Relaxed crystal structures

Mn2Ni2GeSb (P-4m2), relaxed in r2SCAN:
{"group": "P-4m2", "cell": {"a": 4.056, "c": 5.741}, "sites": [["Ge", "1a", 0, 0, 0], ["Mn", "1b", 0.5, 0.5, 0], ["Sb", "1c", 0.5, 0.5, 0.5], ["Mn", "1d", 0, 0, 0.5], ["Ni", "2g", 0, 0.5, 0.2378]]}
